Relaxed structures from a DFT study of these cases:
- bulk tetragonal (P4mm) PbTiO3; at -2% biaxial strain in its (001) plane
- bulk fcc Pt; stress-free
- a shorted capacitor of tetragonal (P4mm) PbTiO3 (001) between Pt(001) electrodes; 17 cation planes thick, ending in PbO, at -2% biaxial strain, fcc Pt strained to fit the film, abrupt single-domain model

They can include metastable forms, forms that only their symmetry keeps from distorting, and reference structures, such as a clean host or a free molecule. Many lattices were held, and may come from another functional. Learned potentials proposed many of the starting structures, and made any amorphous part.

A periodic stack of film and electrode (25 O, 9 Pb, 10 Pt and 8 Ti atoms), relaxed in r2SCAN+rVV10 with its third lattice vector free:
52
Lattice="3.8009 0 0 0 3.8009 0 0 0 48.9602" pbc="T T T"
O 1.9 0 1.624
O 0 1.9 1.624
Ti 1.9 1.9 2.049
O 1.9 1.9 3.811
Pb 0 0 4.402
O 1.9 0 6.021
O 0 1.9 6.021
Ti 1.9 1.9 6.453
O 1.9 1.9 8.215
Pb 0 0 8.813
O 1.9 0 10.432
O 0 1.9 10.432
Ti 1.9 1.9 10.864
O 1.9 1.9 12.626
Pb 0 0 13.222
O 1.9 0 14.842
O 0 1.9 14.842
Ti 1.9 1.9 15.274
O 1.9 1.9 17.036
Pb 0 0 17.631
O 1.9 0 19.25
O 0 1.9 19.25
Ti 1.9 1.9 19.681
O 1.9 1.9 21.443
Pb 0 0 22.037
O 1.9 0 23.657
O 0 1.9 23.657
Ti 1.9 1.9 24.088
O 1.9 1.9 25.85
Pb 0 0 26.443
O 1.9 0 28.062
O 0 1.9 28.062
Ti 1.9 1.9 28.494
O 1.9 1.9 30.256
Pb 0 0 30.856
O 1.9 0 32.475
O 0 1.9 32.475
Ti 1.9 1.9 32.914
O 1.9 1.9 34.692
Pb 0 0 35.3
Pt 0 0 37.939
Pt 1.9 1.9 38.062
Pt 1.9 0 40.051
Pt 0 1.9 40.051
Pt 1.9 1.9 42.061
Pt 0 0 42.188
Pt 1.9 0 44.195
Pt 0 1.9 44.195
Pt 0 0 46.137
Pt 1.9 1.9 46.454
O 1.9 1.9 48.42
Pb 0 0 48.949
